Relaxed point defects in HgZn3Te4 (I-42m)

Each is one defect in a periodic cell, named by the atoms that it adds and removes. Nearby atoms may have rearranged, and its site needn't be the most stable one. Unless it was free, the lattice is the bulk crystal's, which may come from another functional.

One Te vacancy (Hg8Te31Zn24), relaxed in r2SCAN+rVV10:
63
Lattice="-12.3916 0 0 0 -12.3916 0 18.5874 18.5874 12.3332" pbc="T T T"
Zn -3.01 -3.01 0.045
Hg 1.329 1.329 0.983
Te -1.437 -1.437 1.411
Te -1.673 -7.801 1.508
Te -7.801 -1.673 1.508
Te -7.886 -7.886 1.579
Te -4.555 -4.555 1.567
Te 1.616 -4.543 1.593
Te -4.543 1.616 1.593
Zn 3.064 -6.195 3.029
Zn -0.141 -3.07 2.955
Zn -3.07 -0.141 2.955
Zn -6.195 3.064 3.029
Zn -3.122 -6.193 3.057
Zn -6.193 -3.122 3.057
Zn 3.338 -0.327 3.302
Zn -0.327 3.338 3.302
Te -1.476 -4.735 4.529
Te 4.704 -4.748 4.519
Te -4.735 -1.476 4.529
Te 1.404 -1.508 4.524
Te -1.508 1.404 4.524
Te -4.748 4.704 4.519
Te 4.693 1.484 4.554
Te 1.484 4.693 4.554
Zn 6.187 6.187 6.14
Hg 9.248 9.248 6.143
Zn 0.007 0.007 6.168
Zn 6.198 -0.009 6.166
Hg 9.264 3.075 6.156
Zn -0.009 6.198 6.166
Hg 3.075 9.264 6.156
Hg 3.087 3.087 6.266
Te 10.9 10.9 7.732
Te 1.446 1.446 7.802
Te 7.634 1.488 7.793
Te 4.735 4.735 7.778
Te 10.896 4.709 7.755
Te 1.488 7.634 7.793
Te 7.641 7.641 7.763
Te 4.709 10.896 7.755
Zn 12.376 9.284 9.218
Zn 9.284 12.376 9.218
Zn 12.364 3.103 9.259
Zn 6.252 3.19 9.34
Zn 9.18 6.064 9.266
Zn 3.19 6.252 9.34
Zn 6.064 9.18 9.266
Zn 3.103 12.364 9.259
Te 14.039 4.552 10.702
Te 10.739 7.754 10.664
Te 7.754 10.739 10.664
Te 14.009 10.725 10.717
Te 4.552 14.039 10.702
Te 10.725 14.009 10.717
Te 7.647 4.762 10.909
Te 4.762 7.647 10.909
Zn 15.531 9.178 12.212
Zn 9.344 9.344 12.16
Zn 9.178 15.531 12.212
Hg 12.453 6.222 12.29
Hg 12.385 12.385 12.307
Hg 6.222 12.453 12.29
